Relaxed structures: ScTiGe4

The outermost plane of Sc on both faces of a (010) film of ScTiGe4 was replaced by Y, La or Lu. The film has 30 atoms in its cell. They relaxed, at the in-plane lattice that an earlier step gave it.

A (010) film of ScTiGe4, about 9 Å thick (on the ordered crystal's own axes), relaxed in PBEsol:
30
Lattice="14.4288 0 0 0 3.7194 0 0 0 20.461" pbc="T T F"
Ge 2.366 0 6.416
Ge 11.789 0 6.372
Ge 13.462 1.86 6.355
Sc 7.251 0 6.508
Ge 9.511 1.86 6.471
Ti 4.201 1.86 6.732
Ge 9.41 0 8.315
Sc 14.363 0 8.27
Ge 2.1 1.86 8.275
Ge 6.607 1.86 8.316
Ge 4.774 0 8.404
Ti 11.447 1.86 8.47
Ge 2.182 0 10.23
Sc 7.164 0 10.23
Ge 12.027 0 10.23
Ti 4.294 1.86 10.23
Ge 9.373 1.86 10.23
Ge 13.778 1.86 10.23
Ti 11.447 1.86 11.991
Ge 4.774 0 12.057
Ge 9.41 0 12.146
Ge 6.607 1.86 12.145
Sc 14.363 0 12.191
Ge 2.1 1.86 12.186
Ti 4.201 1.86 13.729
Ge 2.366 0 14.045
Sc 7.251 0 13.953
Ge 9.511 1.86 13.99
Ge 11.789 0 14.089
Ge 13.462 1.86 14.106

A (010) film of ScTiGe4, about 9 Å thick (on the ordered crystal's own axes), relaxed in r2SCAN:
30
Lattice="14.4288 0 0 0 3.7194 0 0 0 20.461" pbc="T T F"
Ge 11.799 0 6.306
Ge 13.429 1.86 6.301
Ge 2.371 0 6.37
Sc 7.262 0 6.47
Ge 9.523 1.86 6.453
Ti 4.19 1.86 6.687
Sc 14.372 0 8.233
Ge 2.113 1.86 8.25
Ge 9.408 0 8.297
Ge 6.58 1.86 8.291
Ge 4.788 0 8.379
Ti 11.44 1.86 8.454
Ge 2.185 0 10.23
Sc 7.167 0 10.23
Ge 12.047 0 10.23
Ti 4.284 1.86 10.23
Ge 9.379 1.86 10.23
Ge 13.764 1.86 10.23
Ti 11.44 1.86 12.007
Ge 4.788 0 12.082
Ge 9.408 0 12.164
Sc 14.372 0 12.228
Ge 2.113 1.86 12.211
Ge 6.58 1.86 12.17
Ti 4.19 1.86 13.774
Sc 7.262 0 13.991
Ge 9.523 1.86 14.008
Ge 2.371 0 14.091
Ge 11.799 0 14.155
Ge 13.429 1.86 14.16

A (010) film of ScTiGe4, about 9 Å thick (on the ordered crystal's own axes), with Y for the outermost Sc, spin-polarized, relaxed in PBEsol:
30
Lattice="14.4288 0 0 0 3.7194 0 0 0 20.7515" pbc="T T F"
Y 7.189 0 6.435
Ge 11.824 0 6.524
Ge 13.506 1.86 6.47
Ge 2.335 0 6.558
Ge 9.617 1.86 6.598
Ti 4.187 1.86 6.854
Sc 14.348 0 8.416
Ge 2.09 1.86 8.418
Ge 4.758 0 8.548
Ge 9.409 0 8.452
Ge 6.566 1.86 8.47
Ti 11.469 1.86 8.621
Ge 2.166 0 10.376
Sc 7.166 0 10.376
Ge 12.02 0 10.376
Ti 4.274 1.86 10.376
Ge 9.378 1.86 10.376
Ge 13.778 1.86 10.376
Ti 11.469 1.86 12.13
Ge 4.758 0 12.203
Ge 9.409 0 12.299
Sc 14.348 0 12.336
Ge 2.09 1.86 12.333
Ge 6.566 1.86 12.281
Ti 4.187 1.86 13.898
Ge 2.335 0 14.194
Ge 11.824 0 14.227
Ge 9.617 1.86 14.154
Y 7.189 0 14.317
Ge 13.506 1.86 14.281

A (010) film of ScTiGe4, about 9 Å thick (on the ordered crystal's own axes), with Y for the outermost Sc, spin-polarized, relaxed in r2SCAN (doubtful):
30
Lattice="14.4288 0 0 0 3.7194 0 0 0 20.7515" pbc="T T F"
Y 7.194 0 6.419
Ge 13.482 1.86 6.378
Ge 11.845 0 6.473
Ge 2.312 0 6.556
Ge 9.636 1.86 6.582
Ti 4.205 1.86 6.802
Ge 9.424 0 8.438
Sc 14.345 0 8.372
Ge 2.086 1.86 8.389
Ge 4.761 0 8.531
Ge 6.536 1.86 8.463
Ti 11.475 1.86 8.599
Ge 2.149 0 10.376
Sc 7.178 0 10.376
Ge 12.042 0 10.376
Ti 4.244 1.86 10.376
Ge 9.394 1.86 10.376
Ge 13.769 1.86 10.376
Ge 4.761 0 12.22
Ti 11.475 1.86 12.152
Ge 9.424 0 12.314
Ge 6.536 1.86 12.289
Sc 14.345 0 12.379
Ge 2.086 1.86 12.363
Ti 4.205 1.86 13.95
Ge 2.312 0 14.196
Ge 9.636 1.86 14.169
Y 7.194 0 14.332
Ge 11.845 0 14.279
Ge 13.482 1.86 14.373

A (010) film of ScTiGe4, about 9 Å thick (on the ordered crystal's own axes), with La for the outermost Sc, spin-polarized, relaxed in PBEsol:
30
Lattice="14.4288 0 0 0 3.7194 0 0 0 20.7515" pbc="T T F"
La 7.174 0 6.25
Ge 13.553 1.86 6.447
Ge 11.861 0 6.545
Ge 2.292 0 6.553
Ge 9.719 1.86 6.575
Ti 4.12 1.86 6.877
Ge 9.417 0 8.436
Sc 14.325 0 8.421
Ge 2.055 1.86 8.436
Ge 6.548 1.86 8.449
Ge 4.753 0 8.553
Ti 11.5 1.86 8.632
Ge 2.148 0 10.376
Sc 7.165 0 10.376
Ge 12.012 0 10.376
Ti 4.252 1.86 10.376
Ge 9.391 1.86 10.376
Ge 13.776 1.86 10.376
Ti 11.5 1.86 12.12
Ge 4.753 0 12.198
Ge 9.417 0 12.315
Sc 14.325 0 12.331
Ge 2.055 1.86 12.315
Ge 6.548 1.86 12.302
Ti 4.12 1.86 13.874
Ge 2.292 0 14.198
Ge 11.861 0 14.207
Ge 9.719 1.86 14.176
Ge 13.553 1.86 14.305
La 7.174 0 14.502

A (010) film of ScTiGe4, about 9 Å thick (on the ordered crystal's own axes), with La for the outermost Sc, spin-polarized, relaxed in r2SCAN (doubtful):
30
Lattice="14.4288 0 0 0 3.7194 0 0 0 20.7515" pbc="T T F"
La 7.195 0 6.222
Ge 13.547 1.86 6.335
Ge 2.25 0 6.549
Ge 11.886 0 6.501
Ge 9.783 1.86 6.555
Ti 4.118 1.86 6.822
Ge 9.437 0 8.427
Sc 14.311 0 8.381
Ge 2.039 1.86 8.41
Ge 6.506 1.86 8.435
Ge 4.749 0 8.531
Ti 11.512 1.86 8.619
Ge 2.12 0 10.376
Sc 7.176 0 10.376
Ge 12.032 0 10.376
Ti 4.21 1.86 10.376
Ge 9.404 1.86 10.376
Ge 13.769 1.86 10.376
Ti 11.512 1.86 12.132
Ge 4.749 0 12.221
Ge 9.437 0 12.325
Ge 2.039 1.86 12.342
Ge 6.506 1.86 12.316
Sc 14.311 0 12.371
Ti 4.118 1.86 13.93
Ge 2.25 0 14.202
Ge 9.783 1.86 14.196
Ge 11.886 0 14.251
Ge 13.547 1.86 14.416
La 7.195 0 14.529

A (010) film of ScTiGe4, about 9 Å thick (on the ordered crystal's own axes), with Lu for the outermost Sc, relaxed in PBEsol:
30
Lattice="14.4288 0 0 0 3.7194 0 0 0 20.7515" pbc="T T F"
Lu 7.159 0 6.482
Ge 11.805 0 6.52
Ge 13.48 1.86 6.496
Ge 2.381 0 6.551
Ge 9.555 1.86 6.591
Ti 4.245 1.86 6.843
Ge 9.389 0 8.448
Sc 14.368 0 8.416
Ge 2.118 1.86 8.403
Ge 6.586 1.86 8.476
Ge 4.763 0 8.552
Ti 11.445 1.86 8.614
Ge 2.182 0 10.376
Sc 7.166 0 10.376
Ge 12.014 0 10.376
Ti 4.288 1.86 10.376
Ge 9.368 1.86 10.376
Ge 13.771 1.86 10.376
Ti 11.445 1.86 12.137
Ge 4.763 0 12.199
Ge 9.389 0 12.304
Sc 14.368 0 12.336
Ge 2.118 1.86 12.348
Ge 6.586 1.86 12.275
Ti 4.245 1.86 13.908
Ge 2.381 0 14.2
Ge 11.805 0 14.231
Ge 9.555 1.86 14.16
Lu 7.159 0 14.27
Ge 13.48 1.86 14.256

A (010) film of ScTiGe4, about 9 Å thick (on the ordered crystal's own axes), with Lu for the outermost Sc, relaxed in r2SCAN:
30
Lattice="14.4288 0 0 0 3.7194 0 0 0 20.7515" pbc="T T F"
Lu 7.169 0 6.45
Ge 13.447 1.86 6.438
Ge 2.395 0 6.503
Ge 11.815 0 6.453
Ge 9.564 1.86 6.575
Ti 4.237 1.86 6.802
Ge 9.391 0 8.43
Sc 14.371 0 8.38
Ge 2.126 1.86 8.375
Ge 4.778 0 8.531
Ge 6.565 1.86 8.458
Ti 11.438 1.86 8.599
Ge 2.183 0 10.376
Sc 7.172 0 10.376
Ge 12.032 0 10.376
Ti 4.272 1.86 10.376
Ge 9.374 1.86 10.376
Ge 13.756 1.86 10.376
Ge 4.778 0 12.221
Ti 11.438 1.86 12.153
Ge 9.391 0 12.322
Ge 6.565 1.86 12.293
Sc 14.371 0 12.372
Ge 2.126 1.86 12.376
Ti 4.237 1.86 13.95
Ge 2.395 0 14.248
Ge 9.564 1.86 14.177
Lu 7.169 0 14.302
Ge 11.815 0 14.298
Ge 13.447 1.86 14.313
